Relaxed surfaces of CuFe2Pd3Al6 (Immm)

Miller indices refer to the conventional cell with roughly a = 4.2 Å, b = 6.0 Å, c = 12.7 Å. A slab's termination, or an adsorbate's site, needn't be the most stable one. Unless it was free, the lattice is the bulk crystal's, which may come from another functional.

A (100) slab (30 Al, 5 Cu, 10 Fe and 15 Pd atoms), relaxed in r2SCAN:
60
Lattice="6.0403 0 0 0 12.6409 0 0 0 22.7013" pbc="T T F"
Al 1.541 0 6.979
Al 4.499 0 6.979
Al 1.502 4.176 7.149
Al 4.538 4.176 7.149
Pd 0 6.32 7.105
Al 1.502 8.465 7.149
Al 4.538 8.465 7.149
Pd 0 2.053 7.207
Fe 3.02 2.093 7.219
Cu 3.02 6.32 7.175
Fe 3.02 10.548 7.219
Pd 0 10.588 7.207
Pd 3.02 0 9.218
Al 1.5 2.155 9.247
Al 4.541 2.155 9.247
Al 1.438 6.32 9.172
Al 4.602 6.32 9.172
Al 1.5 10.486 9.247
Al 4.541 10.486 9.247
Cu 0 0 9.252
Fe 0 4.234 9.291
Pd 3.02 4.287 9.33
Fe 0 8.407 9.292
Pd 3.02 8.354 9.33
Al 1.599 0 11.351
Al 4.442 0 11.351
Pd 0 2.005 11.351
Fe 3.02 2.083 11.351
Al 1.472 4.157 11.351
Al 4.568 4.157 11.351
Pd 0 6.321 11.351
Cu 3.02 6.32 11.351
Al 1.472 8.484 11.351
Al 4.568 8.484 11.351
Pd 0 10.636 11.351
Fe 3.02 10.558 11.351
Cu 0 0 13.45
Fe 0 4.234 13.41
Pd 3.02 4.287 13.371
Fe 0 8.407 13.41
Pd 3.02 8.354 13.371
Pd 3.02 0 13.484
Al 1.5 2.155 13.455
Al 4.541 2.155 13.455
Al 1.438 6.32 13.53
Al 4.602 6.32 13.53
Al 1.5 10.486 13.455
Al 4.541 10.486 13.455
Pd 0 2.053 15.495
Fe 3.02 2.093 15.482
Cu 3.02 6.32 15.526
Fe 3.02 10.548 15.482
Pd 0 10.588 15.495
Al 1.502 4.176 15.552
Al 4.538 4.176 15.552
Pd 0 6.32 15.596
Al 1.502 8.465 15.552
Al 4.538 8.465 15.552
Al 1.541 0 15.723
Al 4.499 0 15.723

A (001) slab (12 Al, 2 Cu, 4 Fe and 6 Pd atoms, net moment 0.7 μB), relaxed in r2SCAN with the first 8 atoms held:
24
Lattice="4.2106 0 0 0 6.0403 0 0 0 24.8848" pbc="T T F"
Al 0 1.537 11.305
Al 0 4.503 11.305
Pd 2.105 0 11.424
Fe 2.105 3.02 11.366
Cu 0 0 13.46
Al 2.105 1.568 13.46
Pd 0 3.02 13.46
Al 2.105 4.472 13.46
Al 0 1.482 7.131
Al 0 4.558 7.131
Pd 2.105 0 7.182
Cu 2.105 3.02 7.197
Pd 0 3.02 9.222
Fe 0 0 9.269
Al 2.105 1.475 9.266
Al 2.105 4.565 9.266
Pd 2.105 0 15.464
Fe 2.105 3.02 15.526
Al 0 1.557 15.635
Al 0 4.483 15.635
Fe 0 0 17.653
Al 2.105 1.519 17.668
Pd 0 3.02 17.698
Al 2.105 4.521 17.668

A (123) slab (30 Al, 5 Cu, 10 Fe and 15 Pd atoms), relaxed in r2SCAN:
60
Lattice="7.3145 0 0 0.0701 10.3633 0 0 0 22.85" pbc="T T F"
Al 2.43 0.811 7.079
Al 4.935 9.425 7.057
Pd 4.92 1.605 7.187
Al 7.326 2.537 7.175
Fe 2.455 3.375 7.204
Al 4.856 4.226 7.159
Pd 7.238 5.156 7.2
Al 2.412 5.96 7.191
Cu 4.892 6.846 7.206
Al 7.357 7.707 7.19
Fe 0.075 10.273 7.169
Pd 2.518 8.564 7.259
Al 3.682 2.508 9.209
Al 1.147 4.273 9.25
Al 6.087 0.831 9.318
Fe 6.061 3.389 9.323
Al 6.116 5.97 9.321
Fe 1.229 6.828 9.343
Al 3.642 7.652 9.312
Pd 6.044 8.592 9.327
Al 1.201 9.402 9.286
Cu 3.694 10.274 9.312
Pd 1.243 1.659 9.362
Pd 3.654 5.071 9.354
Pd 4.755 1.626 11.395
Al 7.208 2.486 11.409
Cu 2.397 3.356 11.425
Al 4.9 4.226 11.441
Al 2.438 5.98 11.393
Fe 4.846 6.806 11.42
Al 7.281 7.683 11.378
Pd 2.432 8.538 11.425
Fe 7.331 10.269 11.43
Al 2.355 0.731 11.457
Pd 0.038 5.086 11.456
Al 4.897 9.392 11.472
Al 5.992 0.742 13.529
Pd 1.139 1.641 13.496
Fe 6.047 3.323 13.527
Pd 3.55 5.053 13.488
Al 6.02 5.88 13.532
Cu 1.17 6.801 13.538
Pd 6.133 8.483 13.523
Al 1.222 9.423 13.538
Fe 3.635 10.247 13.507
Al 3.646 2.439 13.601
Al 1.111 4.204 13.641
Al 3.663 7.673 13.564
Fe 2.339 3.337 15.646
Pd 2.345 8.511 15.591
Cu 7.286 10.229 15.643
Al 2.381 0.752 15.659
Pd 4.87 1.555 15.651
Al 7.252 2.486 15.691
Al 4.782 4.174 15.675
Pd 7.188 5.107 15.663
Fe 4.789 6.802 15.681
Al 4.82 9.368 15.66
Al 2.363 5.901 15.771
Al 7.242 7.65 15.792

A (101) slab (36 Al, 6 Cu, 12 Fe and 18 Pd atoms), relaxed in r2SCAN:
72
Lattice="6.0403 0 0 0 13.3238 0 0 0 26.2645" pbc="T T F"
Pd 0 6.784 7.241
Cu 3.02 6.661 7.296
Al 1.552 8.673 7.839
Al 4.488 8.673 7.839
Al 1.512 2.12 7.949
Al 4.529 2.12 7.949
Fe 0 3.987 8.472
Pd 3.02 4.073 8.506
Pd 0 10.634 8.525
Fe 3.02 10.574 8.566
Al 1.574 12.605 8.929
Al 4.466 12.605 8.929
Al 1.475 6.002 9.106
Al 4.566 6.002 9.106
Fe 3.02 1.232 9.689
Pd 0 1.167 9.797
Fe 0 7.951 9.852
Pd 3.02 7.929 9.952
Al 1.511 3.257 10.458
Al 4.53 3.257 10.458
Al 1.486 9.939 10.462
Al 4.554 9.939 10.462
Pd 0 5.284 11.104
Cu 0 12.024 11.105
Pd 3.02 11.983 11.081
Cu 3.02 5.335 11.174
Al 1.55 0.698 11.802
Al 4.49 0.698 11.802
Al 1.458 7.356 11.853
Al 4.582 7.356 11.853
Fe 0 2.665 12.474
Pd 3.02 2.722 12.483
Pd 0 9.422 12.501
Fe 3.02 9.371 12.472
Al 1.436 4.641 13.148
Al 4.604 4.641 13.148
Al 1.584 11.353 13.116
Al 4.456 11.353 13.116
Fe 3.02 0.005 13.791
Fe 0 6.622 13.793
Pd 3.02 6.572 13.764
Pd 0 13.271 13.781
Al 1.562 8.638 14.412
Al 4.478 8.638 14.412
Al 1.47 1.972 14.463
Al 4.57 1.972 14.463
Cu 0 10.658 15.091
Pd 0 4.011 15.183
Cu 3.02 3.97 15.159
Pd 3.02 10.709 15.161
Al 1.534 6.054 15.802
Al 4.506 6.054 15.802
Al 1.509 12.737 15.806
Al 4.531 12.737 15.806
Pd 0 8.065 16.313
Fe 3.02 8.043 16.412
Pd 3.02 1.503 16.467
Fe 0 1.439 16.576
Al 1.545 9.992 17.159
Al 4.495 9.992 17.159
Al 1.446 3.389 17.335
Al 4.594 3.389 17.335
Fe 0 5.419 17.699
Pd 3.02 5.36 17.739
Pd 0 11.92 17.758
Fe 3.02 12.007 17.793
Al 1.509 0.55 18.316
Al 4.532 0.55 18.316
Al 1.468 7.32 18.425
Al 4.572 7.32 18.425
Pd 3.02 9.21 19.023
Cu 0 9.333 18.969
